Relaxed structures from a DFT study of Sn on Mo's site at the 1/2⟨111⟩ screw dislocation in Mo (Im-3m)

They can include metastable forms and reference structures, such as a clean host or a free molecule. Learned potentials proposed many of the starting structures, and made any amorphous part.

The defect in the dipole's cell (Mo692Sn), relaxed in PBEsol with the first 510 atoms held:
693
Lattice="26.8772 -24.396 1.3538 26.8772 24.396 -1.3538 0 0 8.1315" pbc="T T T"
Mo 27.551 21.079 -1.038
Mo 14.741 12.197 -0.55
Mo 18.612 9.994 -0.378
Mo 18.611 14.401 -0.379
Mo 33.944 14.419 -0.445
Mo 18.619 5.584 -0.28
Mo 22.465 7.778 -0.258
Mo 26.304 9.98 -0.275
Mo 22.466 12.197 -0.3
Mo 30.128 12.197 -0.337
Mo 26.304 14.414 -0.275
Mo 22.464 16.616 -0.258
Mo 30.125 16.645 -0.294
Mo 26.291 5.543 -0.197
Mo 26.291 18.851 -0.195
Mo 30.104 21.093 -0.162
Mo 18.591 1.157 -0.052
Mo 9.552 3.385 -0.087
Mo 22.445 3.35 -0.132
Mo 26.25 1.105 -0.048
Mo 26.25 23.29 -0.046
Mo 9.573 7.785 0.066
Mo 18.54 -3.298 0.217
Mo 14.756 -1.093 0.219
Mo 46.767 -3.369 0.291
Mo 13.46 5.582 0.335
Mo 13.452 9.99 0.295
Mo 36.489 14.414 0.348
Mo 4.481 -1.073 0.375
Mo 50.574 -1.123 0.409
Mo 14.707 -5.544 0.492
Mo 8.275 1.167 0.533
Mo 17.328 7.789 0.514
Mo 17.321 12.197 0.467
Mo 32.671 16.646 0.538
Mo 37.745 -9.991 0.606
Mo 4.43 3.369 0.609
Mo 21.183 9.991 0.593
Mo 28.854 9.975 0.601
Mo 25.027 12.197 0.622
Mo 21.183 14.403 0.593
Mo 28.854 14.42 0.602
Mo 10.887 -7.77 0.749
Mo 13.476 1.164 0.683
Mo 17.332 3.379 0.684
Mo 21.181 5.573 0.682
Mo 25.023 7.767 0.661
Mo 25.022 16.627 0.661
Mo 21.18 18.821 0.681
Mo 28.843 18.864 0.685
Mo 41.624 -7.786 0.834
Mo 10.882 -3.336 0.824
Mo 24.998 3.333 0.777
Mo 8.274 5.585 0.841
Mo 24.997 21.062 0.779
Mo 24.946 -1.106 0.948
Mo 21.143 1.14 0.86
Mo 7.066 -5.528 0.996
Mo 28.752 -3.35 1.032
Mo 17.288 -1.068 1.019
Mo 24.905 -18.852 1.096
Mo 45.495 -5.585 1.072
Mo 24.905 -5.544 1.097
Mo 21.092 -3.304 1.065
Mo 12.16 3.405 1.129
Mo 12.16 7.783 1.13
Mo 32.578 -18.811 1.182
Mo 21.071 -16.646 1.194
Mo 28.732 -16.617 1.158
Mo 24.893 -14.415 1.175
Mo 21.069 -12.198 1.237
Mo 28.731 -12.198 1.2
Mo 24.893 -9.98 1.175
Mo 21.071 -7.75 1.196
Mo 28.732 -7.779 1.159
Mo 49.321 -3.351 1.222
Mo 7.031 -1.067 1.238
Mo 32.585 -14.402 1.279
Mo 17.252 -9.977 1.346
Mo 32.585 -9.994 1.279
Mo 17.254 -5.528 1.26
Mo 16.033 9.992 1.327
Mo 16.033 14.403 1.326
Mo 35.217 16.638 1.335
Mo 36.455 -12.198 1.45
Mo 36.449 -7.785 1.418
Mo 13.438 -3.337 1.432
Mo 3.176 1.141 1.397
Mo 49.269 1.088 1.41
Mo 16.046 5.584 1.418
Mo 31.4 14.422 1.449
Mo 13.433 -7.771 1.506
Mo 19.9 7.787 1.502
Mo 23.747 9.985 1.53
Mo 19.897 12.197 1.456
Mo 27.58 12.197 1.513
Mo 23.747 14.409 1.53
Mo 19.899 16.607 1.502
Mo 31.394 18.871 1.538
Mo 40.328 -9.991 1.648
Mo 10.846 1.166 1.581
Mo 6.988 3.379 1.576
Mo 19.891 3.368 1.649
Mo 23.737 5.558 1.61
Mo 27.576 7.757 1.552
Mo 27.576 16.637 1.553
Mo 23.736 18.836 1.611
Mo 16.045 1.166 1.726
Mo 27.551 21.079 1.672
Mo 27.5 -23.273 1.845
Mo 9.613 -5.544 1.763
Mo 27.5 -1.123 1.845
Mo 23.697 1.122 1.766
Mo 23.645 -21.079 1.938
Mo 44.204 -7.79 1.866
Mo 23.645 -3.317 1.94
Mo 19.838 -1.074 1.882
Mo 10.861 5.582 1.923
Mo 27.46 -18.837 2
Mo 27.46 -5.559 2.001
Mo 5.78 -3.297 2.04
Mo 9.564 -1.092 2.039
Mo 23.621 -16.638 2.058
Mo 31.297 -16.608 2.109
Mo 27.449 -14.409 2.081
Mo 23.616 -12.198 2.098
Mo 27.449 -9.986 2.081
Mo 23.62 -7.758 2.059
Mo 31.297 -7.788 2.109
Mo 19.802 -5.525 2.075
Mo 15.989 -3.308 2.129
Mo 19.796 -14.423 2.162
Mo 31.3 -12.198 2.155
Mo 19.796 -9.974 2.163
Mo 1.927 -1.089 2.201
Mo 48.02 -1.142 2.214
Mo 14.747 7.785 2.193
Mo 14.741 12.197 2.161
Mo 35.164 -14.403 2.285
Mo 35.163 -9.993 2.284
Mo 15.98 -7.759 2.277
Mo 51.823 1.105 2.303
Mo 5.729 1.157 2.31
Mo 14.768 3.384 2.347
Mo 18.612 9.994 2.332
Mo 18.611 14.401 2.332
Mo 33.944 14.419 2.266
Mo 18.619 5.584 2.431
Mo 26.304 9.98 2.436
Mo 22.466 12.197 2.411
Mo 30.128 12.197 2.373
Mo 26.304 14.414 2.436
Mo 30.125 16.645 2.417
Mo 39.037 -12.198 2.483
Mo 12.16 -9.986 2.483
Mo 39.036 -7.784 2.481
Mo 12.16 -5.555 2.483
Mo 12.159 -1.109 2.486
Mo 26.291 5.543 2.514
Mo 22.465 7.778 2.452
Mo 22.464 16.616 2.452
Mo 26.291 18.851 2.515
Mo 30.104 21.093 2.549
Mo 9.552 3.385 2.624
Mo 22.445 3.35 2.579
Mo 26.25 1.105 2.663
Mo 18.591 1.157 2.659
Mo 26.25 23.29 2.665
Mo 26.199 -21.062 2.832
Mo 8.331 -3.307 2.838
Mo 26.198 -3.333 2.834
Mo 22.392 -1.089 2.766
Mo 9.573 7.785 2.777
Mo 22.353 -18.865 2.926
Mo 30.016 -18.822 2.929
Mo 26.174 -16.628 2.949
Mo 26.174 -7.768 2.95
Mo 30.016 -5.574 2.929
Mo 22.352 -5.531 2.928
Mo 18.54 -3.298 2.928
Mo 14.756 -1.093 2.93
Mo 22.342 -14.42 3.009
Mo 30.013 -14.404 3.018
Mo 26.17 -12.198 2.989
Mo 22.342 -9.975 3.01
Mo 30.013 -9.992 3.018
Mo 46.767 -3.369 3.001
Mo 13.46 5.582 3.046
Mo 13.452 9.99 3.005
Mo 33.869 -16.606 3.099
Mo 18.525 -12.198 3.116
Mo 33.875 -12.198 3.144
Mo 18.525 -7.75 3.074
Mo 33.869 -7.79 3.097
Mo 4.481 -1.073 3.086
Mo 50.574 -1.123 3.12
Mo 36.489 14.414 3.059
Mo 14.707 -5.544 3.203
Mo 8.275 1.167 3.243
Mo 17.328 7.789 3.224
Mo 17.321 12.197 3.178
Mo 32.671 16.646 3.249
Mo 37.745 -14.406 3.317
Mo 14.708 -9.982 3.263
Mo 37.745 -9.991 3.316
Mo 4.43 3.369 3.32
Mo 21.183 9.991 3.303
Mo 28.854 9.975 3.312
Mo 25.027 12.197 3.332
Mo 21.183 14.403 3.303
Mo 28.854 14.42 3.313
Mo 13.476 1.164 3.394
Mo 17.332 3.379 3.394
Mo 21.181 5.573 3.393
Mo 25.023 7.767 3.371
Mo 25.022 16.627 3.372
Mo 21.18 18.821 3.392
Mo 28.844 18.864 3.396
Mo 10.887 -7.77 3.459
Mo 41.624 -7.786 3.545
Mo 10.882 -3.336 3.535
Mo 24.998 3.333 3.488
Mo 24.997 21.062 3.489
Mo 21.143 1.14 3.571
Mo 8.274 5.585 3.552
Mo 28.753 -21.045 3.743
Mo 7.066 -5.528 3.707
Mo 28.752 -3.35 3.743
Mo 17.288 -1.068 3.73
Mo 24.946 -1.106 3.658
Mo 24.905 -18.852 3.806
Mo 45.495 -5.585 3.782
Mo 24.905 -5.544 3.808
Mo 21.092 -3.304 3.775
Mo 12.16 3.405 3.839
Mo 12.16 7.783 3.84
Mo 32.578 -18.811 3.893
Mo 21.071 -16.646 3.905
Mo 28.732 -16.617 3.869
Mo 24.893 -14.415 3.885
Mo 21.069 -12.198 3.948
Mo 28.731 -12.198 3.911
Mo 24.893 -9.98 3.886
Mo 21.071 -7.75 3.906
Mo 28.732 -7.779 3.869
Mo 49.321 -3.351 3.932
Mo 7.031 -1.067 3.949
Mo 32.585 -14.402 3.989
Mo 32.585 -9.994 3.989
Mo 17.254 -5.528 3.97
Mo 16.033 9.992 4.037
Mo 16.033 14.403 4.036
Mo 35.217 16.638 4.045
Mo 17.253 -9.977 4.056
Mo 36.449 -7.785 4.129
Mo 13.438 -3.337 4.143
Mo 3.176 1.141 4.108
Mo 49.269 1.088 4.12
Mo 16.046 5.584 4.129
Mo 36.455 -12.198 4.161
Mo 13.433 -7.771 4.217
Mo 19.9 7.787 4.213
Mo 23.747 9.985 4.24
Mo 19.897 12.197 4.166
Mo 27.58 12.197 4.223
Mo 23.747 14.409 4.24
Mo 31.4 14.422 4.159
Mo 19.899 16.607 4.212
Mo 31.394 18.871 4.248
Mo 10.846 1.166 4.292
Mo 6.988 3.379 4.286
Mo 23.737 5.558 4.321
Mo 27.576 7.757 4.262
Mo 27.576 16.637 4.264
Mo 23.736 18.836 4.321
Mo 40.328 -9.991 4.359
Mo 16.045 1.166 4.437
Mo 19.891 3.368 4.359
Mo 27.551 21.079 4.383
Mo 9.613 -5.544 4.473
Mo 23.697 1.122 4.476
Mo 27.5 -23.273 4.556
Mo 23.645 -21.079 4.649
Mo 44.204 -7.79 4.576
Mo 19.838 -1.074 4.593
Mo 27.5 -1.123 4.556
Mo 10.861 5.582 4.634
Mo 27.46 -18.837 4.71
Mo 27.46 -5.559 4.711
Mo 23.645 -3.317 4.651
Mo 9.564 -1.092 4.749
Mo 23.621 -16.638 4.768
Mo 31.297 -16.608 4.82
Mo 27.449 -14.409 4.792
Mo 23.616 -12.198 4.809
Mo 27.449 -9.986 4.792
Mo 23.62 -7.758 4.77
Mo 31.297 -7.788 4.819
Mo 19.802 -5.525 4.785
Mo 5.78 -3.298 4.751
Mo 15.989 -3.308 4.839
Mo 19.796 -14.423 4.873
Mo 31.3 -12.198 4.865
Mo 19.796 -9.974 4.874
Mo 1.927 -1.089 4.911
Mo 48.02 -1.142 4.924
Mo 14.747 7.785 4.903
Mo 14.741 12.197 4.871
Mo 35.164 -14.403 4.996
Mo 35.163 -9.993 4.995
Mo 15.98 -7.759 4.987
Mo 51.823 1.105 5.013
Mo 5.729 1.157 5.021
Mo 18.612 9.994 5.043
Mo 18.611 14.401 5.042
Mo 33.944 14.419 4.976
Mo 14.768 3.384 5.058
Mo 18.619 5.584 5.141
Mo 26.304 9.98 5.146
Mo 22.466 12.197 5.121
Mo 30.128 12.197 5.084
Mo 26.304 14.414 5.146
Mo 30.125 16.645 5.127
Mo 39.037 -12.198 5.193
Mo 12.16 -9.986 5.193
Mo 39.036 -7.784 5.192
Mo 12.16 -5.555 5.193
Mo 12.159 -1.109 5.196
Mo 26.291 5.543 5.224
Mo 22.465 7.778 5.163
Mo 22.464 16.616 5.163
Mo 26.291 18.851 5.226
Mo 9.552 3.385 5.334
Mo 22.445 3.35 5.289
Mo 30.104 21.093 5.259
Mo 26.25 1.105 5.373
Mo 18.591 1.157 5.369
Mo 26.25 23.29 5.375
Mo 26.199 -21.062 5.543
Mo 8.331 -3.307 5.549
Mo 26.198 -3.333 5.544
Mo 22.392 -1.089 5.476
Mo 9.573 7.785 5.487
Mo 22.353 -18.865 5.636
Mo 30.016 -18.822 5.64
Mo 30.016 -5.574 5.639
Mo 22.352 -5.531 5.639
Mo 18.54 -3.298 5.638
Mo 14.756 -1.093 5.64
Mo 26.174 -16.628 5.66
Mo 22.342 -14.42 5.719
Mo 30.013 -14.404 5.729
Mo 26.17 -12.198 5.7
Mo 22.342 -9.975 5.72
Mo 30.013 -9.992 5.729
Mo 26.174 -7.768 5.661
Mo 46.767 -3.369 5.712
Mo 13.452 9.99 5.716
Mo 33.869 -16.606 5.809
Mo 18.525 -12.198 5.827
Mo 18.525 -7.75 5.785
Mo 33.869 -7.79 5.808
Mo 4.481 -1.073 5.796
Mo 50.574 -1.123 5.83
Mo 13.46 5.582 5.756
Mo 36.489 14.414 5.769
Mo 33.875 -12.198 5.854
Mo 14.707 -5.544 5.913
Mo 17.328 7.789 5.935
Mo 17.321 12.197 5.888
Mo 37.745 -14.406 6.027
Mo 14.708 -9.982 5.973
Mo 37.745 -9.991 6.027
Mo 8.275 1.167 5.954
Mo 4.43 3.369 6.03
Mo 21.183 9.991 6.014
Mo 28.854 9.975 6.022
Mo 25.027 12.197 6.043
Mo 21.183 14.403 6.014
Mo 28.854 14.42 6.024
Mo 32.671 16.646 5.96
Mo 13.476 1.164 6.105
Mo 17.332 3.379 6.105
Mo 21.181 5.573 6.103
Mo 25.023 7.767 6.082
Mo 25.022 16.627 6.083
Mo 21.18 18.821 6.103
Mo 28.844 18.864 6.107
Mo 10.887 -7.77 6.17
Mo 10.882 -3.336 6.245
Mo 24.998 3.333 6.198
Mo 24.997 21.062 6.2
Mo 41.624 -7.786 6.255
Mo 21.143 1.14 6.281
Mo 8.274 5.585 6.262
Mo 7.066 -5.528 6.417
Mo 17.288 -1.068 6.44
Mo 24.946 -1.106 6.369
Mo 28.753 -21.045 6.454
Mo 24.905 -18.852 6.517
Mo 45.495 -5.585 6.493
Mo 24.905 -5.544 6.518
Mo 28.752 -3.35 6.453
Mo 21.092 -3.304 6.486
Mo 32.578 -18.811 6.603
Mo 21.071 -16.646 6.615
Mo 28.732 -16.617 6.579
Mo 24.893 -14.415 6.596
Mo 28.731 -12.198 6.621
Mo 24.893 -9.98 6.596
Mo 21.071 -7.75 6.617
Mo 28.732 -7.779 6.58
Mo 49.321 -3.351 6.643
Mo 12.16 3.405 6.55
Mo 12.16 7.783 6.551
Mo 32.585 -14.402 6.7
Mo 21.069 -12.198 6.658
Mo 32.585 -9.994 6.7
Mo 17.254 -5.528 6.681
Mo 7.031 -1.067 6.659
Mo 16.033 9.992 6.748
Mo 16.033 14.403 6.747
Mo 17.253 -9.977 6.767
Mo 36.449 -7.785 6.839
Mo 3.176 1.141 6.819
Mo 49.269 1.088 6.83
Mo 16.046 5.584 6.839
Mo 35.217 16.638 6.756
Mo 36.455 -12.198 6.871
Mo 13.433 -7.771 6.927
Mo 13.438 -3.337 6.854
Mo 19.9 7.787 6.924
Mo 19.897 12.197 6.877
Mo 27.58 12.197 6.934
Mo 31.4 14.422 6.87
Mo 19.899 16.607 6.923
Mo 10.846 1.166 7.003
Mo 6.988 3.379 6.997
Mo 23.737 5.558 7.032
Mo 27.576 7.757 6.973
Mo 23.747 9.985 6.951
Mo 23.747 14.409 6.951
Mo 27.576 16.637 6.974
Mo 23.736 18.836 7.032
Mo 31.394 18.871 6.959
Mo 40.328 -9.991 7.069
Mo 16.045 1.166 7.148
Mo 19.891 3.368 7.07
Mo 9.613 -5.544 7.184
Mo 23.697 1.122 7.187
Mo 27.5 -23.273 7.266
Mo 44.204 -7.79 7.287
Mo 19.838 -1.074 7.304
Mo 27.5 -1.123 7.266
Mo 10.861 5.582 7.345
Mo 23.645 -21.079 7.359
Mo 27.46 -18.837 7.421
Mo 27.46 -5.559 7.421
Mo 23.645 -3.317 7.361
Mo 23.621 -16.638 7.479
Mo 31.297 -16.608 7.53
Mo 27.449 -14.409 7.502
Mo 23.616 -12.198 7.519
Mo 27.449 -9.986 7.502
Mo 23.62 -7.758 7.48
Mo 31.297 -7.788 7.529
Mo 19.802 -5.525 7.496
Mo 5.78 -3.297 7.462
Mo 15.989 -3.308 7.55
Mo 9.564 -1.092 7.46
Mo 19.796 -14.423 7.583
Mo 31.3 -12.198 7.575
Mo 19.796 -9.974 7.584
Mo 1.927 -1.089 7.622
Mo 48.02 -1.142 7.634
Mo 14.747 7.785 7.614
Mo 35.164 -14.403 7.705
Mo 35.163 -9.993 7.705
Mo 15.98 -7.759 7.698
Mo 51.823 1.105 7.724
Mo 5.729 1.157 7.732
Mo 14.768 3.384 7.769
Mo 39.037 -12.198 7.903
Mo 12.16 -9.986 7.904
Mo 39.036 -7.784 7.902
Mo 12.16 -5.555 7.904
Mo 12.159 -1.109 7.907
Mo 22.392 -1.089 8.187
Mo 26.199 -21.062 8.253
Mo 22.353 -18.865 8.346
Mo 30.016 -5.574 8.349
Mo 22.352 -5.531 8.349
Mo 8.33 -3.307 8.26
Mo 26.198 -3.333 8.254
Mo 30.016 -18.822 8.35
Mo 26.174 -16.628 8.37
Mo 22.342 -14.42 8.429
Mo 30.013 -14.404 8.439
Mo 26.17 -12.198 8.41
Mo 22.342 -9.975 8.43
Mo 30.013 -9.992 8.439
Mo 26.174 -7.768 8.371
Mo 33.869 -16.606 8.519
Mo 18.525 -12.198 8.537
Mo 18.525 -7.75 8.495
Mo 33.869 -7.79 8.518
Mo 33.875 -12.198 8.564
Mo 37.745 -14.406 8.737
Mo 14.708 -9.982 8.684
Mo 28.753 -21.045 9.164
Mo 37.763 12.196 -0.621
Mo 33.947 9.974 -0.44
Mo 30.123 7.752 -0.289
Mo 30.094 3.303 -0.148
Mo 44.142 5.527 -0.117
Mo 40.428 3.338 -0.008
Mo 40.309 7.763 0.136
Mo 33.866 -3.378 0.232
Mo 37.711 -1.15 0.236
Mo 40.311 12.196 0.162
Mo 42.924 -1.173 0.345
Mo 36.491 9.977 0.348
Mo 36.437 5.567 0.448
Mo 46.724 1.07 0.515
Mo 32.669 7.751 0.549
Mo 32.672 12.199 0.496
Mo 37.738 -5.578 0.569
Mo 32.625 3.293 0.722
Mo 42.902 3.304 0.738
Mo 28.839 5.532 0.691
Mo 46.687 5.526 0.71
Mo 36.395 1.05 0.837
Mo 28.798 1.087 0.855
Mo 39.094 1.123 0.926
Mo 42.857 7.756 0.904
Mo 41.643 -3.387 0.97
Mo 32.597 -1.162 0.978
Mo 39.02 5.518 1.083
Mo 39.036 9.982 1.121
Mo 32.579 -5.586 1.185
Mo 17.252 -14.42 1.338
Mo 36.43 -3.378 1.271
Mo 45.471 -1.161 1.29
Mo 35.211 7.761 1.346
Mo 35.216 12.198 1.303
Mo 41.648 1.078 1.529
Mo 31.4 9.974 1.452
Mo 35.165 3.298 1.555
Mo 45.437 3.295 1.556
Mo 31.384 5.526 1.554
Mo 40.334 -5.582 1.686
Mo 27.546 3.316 1.677
Mo 31.345 1.07 1.755
Mo 41.591 5.544 1.812
Mo 35.138 -1.168 1.923
Mo 41.583 9.978 1.899
Mo 31.306 -3.371 1.972
Mo 44.209 -3.381 2.025
Mo 40.34 -1.181 1.952
Mo 37.762 7.765 2.1
Mo 37.763 12.196 2.091
Mo 35.152 -5.584 2.199
Mo 15.98 -12.2 2.305
Mo 44.177 1.063 2.348
Mo 37.716 3.319 2.253
Mo 33.944 9.98 2.273
Mo 47.973 3.303 2.411
Mo 33.925 5.526 2.382
Mo 30.124 7.751 2.423
Mo 39.037 -3.398 2.49
Mo 30.092 3.303 2.564
Mo 44.137 5.524 2.59
Mo 33.876 1.052 2.658
Mo 40.34 3.329 2.714
Mo 42.921 -5.586 2.766
Mo 30.05 -1.144 2.763
Mo 40.303 7.755 2.835
Mo 33.865 -3.382 2.945
Mo 37.708 -1.156 2.95
Mo 18.526 -16.646 3.063
Mo 42.921 -1.175 3.052
Mo 36.477 5.547 3.14
Mo 36.489 9.978 3.057
Mo 46.723 1.069 3.227
Mo 32.673 12.196 3.207
Mo 37.738 -5.579 3.28
Mo 32.673 7.752 3.257
Mo 32.648 3.293 3.428
Mo 42.878 3.303 3.444
Mo 28.838 5.534 3.4
Mo 46.687 5.527 3.421
Mo 36.415 1.061 3.524
Mo 28.796 1.085 3.564
Mo 39.11 1.083 3.625
Mo 42.855 7.758 3.615
Mo 41.641 -3.388 3.68
Mo 32.6 -1.162 3.688
Mo 39.05 5.556 3.797
Mo 39.038 9.98 3.834
Mo 32.58 -5.585 3.895
Mo 17.254 -14.42 4.047
Mo 36.427 -3.38 3.983
Mo 45.471 -1.161 4
Mo 35.217 12.199 4.016
Mo 35.223 7.746 4.06
Mo 13.433 -12.197 4.224
Mo 41.663 1.076 4.233
Mo 35.188 3.299 4.246
Mo 31.399 9.974 4.164
Mo 45.431 3.295 4.262
Mo 31.389 5.523 4.265
Mo 40.335 -5.582 4.397
Mo 27.548 3.316 4.389
Mo 31.346 1.07 4.467
Mo 41.603 5.544 4.513
Mo 35.145 -1.163 4.643
Mo 41.585 9.982 4.606
Mo 31.305 -3.372 4.683
Mo 44.208 -3.381 4.735
Mo 40.351 -1.185 4.671
Mo 37.794 3.327 4.829
Mo 37.766 7.769 4.806
Mo 37.764 12.196 4.8
Mo 35.153 -5.584 4.911
Mo 15.98 -12.2 5.016
Mo 33.946 9.975 4.98
Mo 44.18 1.063 5.059
Mo 47.975 3.303 5.122
Mo 33.937 5.53 5.084
Mo 30.124 7.75 5.132
Mo 39.033 -3.393 5.198
Mo 30.088 3.303 5.27
Mo 44.143 5.528 5.3
Mo 33.894 1.057 5.36
Mo 40.374 3.329 5.395
Mo 42.921 -5.585 5.476
Mo 30.049 -1.144 5.473
Mo 40.313 7.767 5.552
Mo 33.864 -3.38 5.653
Mo 37.705 -1.142 5.653
Mo 18.527 -16.645 5.772
Mo 42.927 -1.174 5.765
Mo 36.503 5.52 5.85
Mo 36.491 9.978 5.769
Mo 46.722 1.071 5.936
Mo 32.673 12.197 5.918
Mo 37.738 -5.578 5.99
Mo 32.67 7.751 5.968
Mo 32.627 3.294 6.136
Mo 42.903 3.303 6.149
Mo 28.838 5.532 6.112
Mo 46.686 5.525 6.13
Mo 36.442 1.104 6.222
Mo 28.796 1.087 6.277
Mo 39.131 1.085 6.318
Mo 42.859 7.757 6.326
Mo 41.642 -3.384 6.391
Mo 32.598 -1.162 6.399
Mo 39.08 5.569 6.491
Mo 39.037 9.981 6.543
Mo 32.58 -5.585 6.606
Mo 36.43 -3.375 6.694
Mo 45.471 -1.161 6.711
Mo 35.217 12.197 6.725
Mo 17.252 -14.42 6.759
Mo 35.216 7.757 6.761
Mo 13.434 -12.199 6.937
Mo 41.669 1.081 6.949
Mo 31.401 9.974 6.872
Mo 35.106 3.315 6.951
Mo 45.431 3.296 6.975
Mo 31.384 5.524 6.972
Mo 40.334 -5.581 7.107
Mo 27.544 3.316 7.098
Mo 31.346 1.07 7.173
Mo 41.612 5.545 7.226
Mo 35.141 -1.166 7.343
Mo 41.582 9.976 7.319
Mo 31.305 -3.371 7.393
Mo 44.21 -3.382 7.447
Mo 40.347 -1.182 7.379
Mo 37.764 7.767 7.519
Mo 35.153 -5.584 7.621
Sn 37.754 3.271 7.611
Mo 15.981 -12.197 7.726
Mo 44.18 1.062 7.773
Mo 47.978 3.303 7.832
Mo 33.914 5.535 7.799
Mo 39.038 -3.395 7.91
Mo 33.877 1.056 8.072
Mo 42.921 -5.586 8.187
Mo 30.049 -1.144 8.184
Mo 18.528 -16.645 8.484
